Monoclinic KSnClI2 from first principles

This crystal was derived from KSnFI2 (P21/m; itself a constructed crystal) by replacing F by Cl.

Method
Structure relaxed by rVV10 in our DFT code. Also run on that structure: the hybrid HSE06 (our DFT code). Relaxed separately: r2SCAN+rVV10 (our DFT code).

Computing times, on virtual CPUs of a shared AMD EPYC server
Method | k-points | One run
rVV10 (our DFT code) | 3×6×3 | 44 s on 1 CPU
r2SCAN+rVV10 (our DFT code) | 3×6×3 | 20 s on 2 CPUs
HSE06 (our DFT code) | 2×3×2 | 66 s on 1 CPU
DD-RSH-CAM (VASP) | 2×3×2 | not given
One run is the wall time to compute the 10-atom cell from scratch, at fixed geometry with those k-points, plus any analysis of its bands, orbitals and charges, which differs between methods. One run of DD-RSH-CAM (VASP) leaves out the run for its permittivity.

Spin-orbit coupling is left out of the properties listed below, though the crystal holds I. The formation energy's elemental references include the I2 molecule. The geometry comes from the rVV10 functional, which tends to make lattice constants too large, by up to about 3%.

Structure
The crystal is monoclinic, P21/m (No. 11), with a = 8.905 Å, b = 4.711 Å, c = 8.908 Å, β = 107.3°. Its sites are Cl 2e (0.562, 3/4, 0.157); K 2e (0.338, 1/4, 0.164); Sn 2e (0.162, 1/4, 0.644); I 2e (0.915, 1/4, 0.141), 2e (0.707, 1/4, 0.538). Sn has 1 Cl at 2.56 and 4 I at 3.23 to 3.26 Å.

Properties
Band gap (eV): rVV10 gives 2.03, HSE06 gives 2.81, r2SCAN+rVV10 gives 2.49
Formation energy (eV/atom): rVV10 gives −1.387, r2SCAN+rVV10 gives −1.408
Volume per atom (Å³): rVV10 gives 35.69, r2SCAN+rVV10 gives 34.72
Bulk modulus (GPa): rVV10 gives 16, r2SCAN+rVV10 gives 17
Harmonic-mean electron mass (m_e): rVV10 gives 0.592, r2SCAN+rVV10 gives 0.612
Harmonic-mean hole mass (m_e): rVV10 gives 0.67, r2SCAN+rVV10 gives 0.66

In rVV10 the gap is indirect; the valence edge is mainly I p; the conduction edge is mainly Sn p. VdW-DF2 in the program VASP disagrees on the volume per atom, giving 39.90 Å³.

Stability
At 0 K, rVV10 finds no imaginary vibration at the zone centre.